Relaxed structures from a DFT study of these cases:
- a 2-atom Pt cluster on TiN(111), with a full layer of O in the places of the next N
- a single Pt adatom on TiN(111), with a full layer of O in the places of the next N
- a 3-atom Pt cluster on TiN(111), with a full layer of O in the places of the next N
- a 4-atom Pt cluster on TiN(111), with a full layer of O in the places of the next N
- a 5-atom Pt cluster on TiN(111), with a full layer of O in the places of the next N
- a 6-atom Pt cluster on TiN(111), with a full layer of O in the places of the next N

They can include metastable forms and reference structures, such as a clean host or a free molecule. Learned potentials proposed many of the starting structures, and made any amorphous part.

A slab (N36O24Pt6Ti48, net moment 1.3 μB), relaxed in RPBE with the first 48 atoms held:
114
Lattice="10.3475 0 0 -5.1737 8.9612 0 0 0 27.7" pbc="T T F"
O 1.725 0 2
O 6.898 0 2
O -0.862 1.494 2
O 4.311 1.494 2
O 1.725 2.987 2
O 6.898 2.987 2
O -0.862 4.481 2
O 4.311 4.481 2
O -3.449 5.974 2
O 1.725 5.974 2
O -0.862 7.468 2
O 4.311 7.468 2
Ti 3.449 0 2.95
Ti 8.623 0 2.95
Ti 0.862 1.494 2.95
Ti 6.036 1.494 2.95
Ti -1.725 2.987 2.95
Ti 3.449 2.987 2.95
Ti 0.862 4.481 2.95
Ti 6.036 4.481 2.95
Ti -1.725 5.974 2.95
Ti 3.449 5.974 2.95
Ti -4.312 7.468 2.95
Ti 0.862 7.468 2.95
N 0 0 4.17
N 5.174 0 4.17
N 2.587 1.494 4.17
N 7.761 1.494 4.17
N 0 2.987 4.17
N 5.174 2.987 4.17
N -2.587 4.481 4.17
N 2.587 4.481 4.17
N 0 5.974 4.17
N 5.174 5.974 4.17
N -2.587 7.468 4.17
N 2.587 7.468 4.17
Ti 1.725 0 5.389
Ti 6.898 0 5.389
Ti -0.862 1.494 5.389
Ti 4.311 1.494 5.389
Ti 1.725 2.987 5.389
Ti 6.898 2.987 5.389
Ti -0.862 4.481 5.389
Ti 4.311 4.481 5.389
Ti -3.449 5.974 5.389
Ti 1.725 5.974 5.389
Ti -0.862 7.468 5.389
Ti 4.311 7.468 5.389
N 3.444 0.002 6.643
N 8.62 0 6.641
N 0.858 1.491 6.641
N 6.037 1.499 6.643
N -1.723 2.992 6.643
N 3.449 2.987 6.641
N 0.864 4.481 6.639
N 6.041 4.484 6.641
N -1.723 5.976 6.641
N 3.449 5.973 6.639
N 0.862 7.468 6.643
N 6.031 7.468 6.643
Ti 5.168 0.009 7.856
Ti 10.339 0.001 7.89
Ti 2.576 1.503 7.879
Ti 7.764 1.501 7.865
Ti 0.006 2.992 7.872
Ti 5.171 3.002 7.879
Ti -2.584 4.489 7.89
Ti 2.584 4.485 7.872
Ti 0.001 5.97 7.878
Ti 5.167 5.972 7.872
Ti -2.595 7.469 7.865
Ti 2.59 7.465 7.878
N 1.731 0.001 9.133
N 6.898 0.002 9.13
N -0.859 1.494 9.14
N 4.316 1.486 9.128
N 1.723 2.981 9.135
N 6.894 2.983 9.133
N -0.871 4.485 9.131
N 4.317 4.479 9.135
N 1.72 5.982 9.129
N 6.897 5.972 9.139
N -0.863 7.469 9.13
N 4.312 7.477 9.131
Ti 0.847 4.486 10.316
Ti 3.452 5.99 10.315
Ti 0.873 1.471 10.396
Ti 6.048 1.492 10.405
Ti 3.458 2.972 10.354
Ti 8.62 2.982 10.354
Ti 6.05 4.46 10.397
Ti -1.724 5.965 10.41
Ti -4.306 7.468 10.354
Ti 0.871 7.454 10.413
Ti -1.729 8.95 10.406
Ti 3.457 8.957 10.411
O 5.174 0 11.347
O 2.597 1.486 11.344
O 5.175 2.975 11.344
O -0.008 5.991 11.348
O 2.576 7.484 11.348
O 10.338 0.004 11.361
O 7.758 1.488 11.358
O -2.586 4.491 11.361
O 2.585 4.484 11.403
O -2.58 7.468 11.358
O 0 2.993 11.476
O 5.169 5.978 11.476
Pt 0.47 3.141 13.522
Pt 2.634 4.399 13.54
Pt 4.804 5.645 13.522
Pt 2.671 4.335 15.95
Pt 0.556 3.131 15.976
Pt 4.772 5.563 15.974

A slab (N36O24Pt6Ti48, net moment 1.2 μB), relaxed in PBEsol with the first 48 atoms held:
114
Lattice="10.3475 0 0 -5.1737 8.9612 0 0 0 27.7" pbc="T T F"
O 1.725 0 2
O 6.898 0 2
O -0.862 1.494 2
O 4.311 1.494 2
O 1.725 2.987 2
O 6.898 2.987 2
O -0.862 4.481 2
O 4.311 4.481 2
O -3.449 5.974 2
O 1.725 5.974 2
O -0.862 7.468 2
O 4.311 7.468 2
Ti 3.449 0 2.95
Ti 8.623 0 2.95
Ti 0.862 1.494 2.95
Ti 6.036 1.494 2.95
Ti -1.725 2.987 2.95
Ti 3.449 2.987 2.95
Ti 0.862 4.481 2.95
Ti 6.036 4.481 2.95
Ti -1.725 5.974 2.95
Ti 3.449 5.974 2.95
Ti -4.312 7.468 2.95
Ti 0.862 7.468 2.95
N 0 0 4.17
N 5.174 0 4.17
N 2.587 1.494 4.17
N 7.761 1.494 4.17
N 0 2.987 4.17
N 5.174 2.987 4.17
N -2.587 4.481 4.17
N 2.587 4.481 4.17
N 0 5.974 4.17
N 5.174 5.974 4.17
N -2.587 7.468 4.17
N 2.587 7.468 4.17
Ti 1.725 0 5.389
Ti 6.898 0 5.389
Ti -0.862 1.494 5.389
Ti 4.311 1.494 5.389
Ti 1.725 2.987 5.389
Ti 6.898 2.987 5.389
Ti -0.862 4.481 5.389
Ti 4.311 4.481 5.389
Ti -3.449 5.974 5.389
Ti 1.725 5.974 5.389
Ti -0.862 7.468 5.389
Ti 4.311 7.468 5.389
N 3.445 0.007 6.594
N 0.86 1.492 6.596
N 6.033 1.5 6.594
N -1.722 2.989 6.597
N 3.45 2.987 6.603
N 0.867 4.473 6.592
N 6.039 4.481 6.596
N -1.722 5.97 6.588
N 3.453 5.966 6.592
N 0.866 7.461 6.585
N 6.033 7.467 6.596
N 3.451 8.957 6.588
Ti 10.342 0 7.804
Ti 2.574 1.495 7.807
Ti 7.762 1.488 7.755
Ti 0.005 2.981 7.806
Ti 5.179 2.999 7.807
Ti -2.584 4.485 7.806
Ti 2.589 4.477 7.81
Ti 0.003 5.966 7.794
Ti 5.177 5.966 7.805
Ti -2.582 7.464 7.754
Ti 2.592 7.461 7.792
Ti 0.003 8.957 7.755
N 1.724 0.013 9.025
N -0.844 1.497 9.037
N 4.315 1.489 9.004
N 6.887 2.994 9.027
N -0.88 4.485 9.007
N 1.717 5.987 9.003
N 6.887 5.96 9.037
N -0.862 7.461 8.999
N 4.316 7.485 9.005
N 1.73 8.958 8.998
N 1.723 2.962 9.063
N 4.334 4.469 9.063
Ti 3.431 6.029 10.15
Ti 8.639 0.005 10.24
Ti 6.064 1.45 10.24
Ti 8.588 2.988 10.192
Ti 0.822 4.524 10.152
Ti -1.738 5.962 10.243
Ti -4.293 7.499 10.19
Ti -1.7 8.915 10.238
Ti 3.442 3 10.291
Ti 0.88 7.437 10.257
Ti 0.883 1.524 10.414
Ti 6 4.476 10.415
O 2.672 1.409 11.148
O 10.335 0 11.2
O 7.76 1.481 11.17
O 5.205 2.873 11.152
O -2.584 4.493 11.204
O 2.539 4.563 11.203
O -0.02 5.997 11.175
O -2.577 7.464 11.171
O 2.578 7.495 11.174
O 0.012 8.942 11.159
O -0.081 3.052 11.275
O 5.157 6.076 11.271
Pt 0.833 2.488 12.993
Pt 2.995 3.765 13.016
Pt 5.171 5.016 12.996
Pt 1.546 1.499 15.08
Pt 3.569 2.769 15.107
Pt 5.658 3.929 15.098
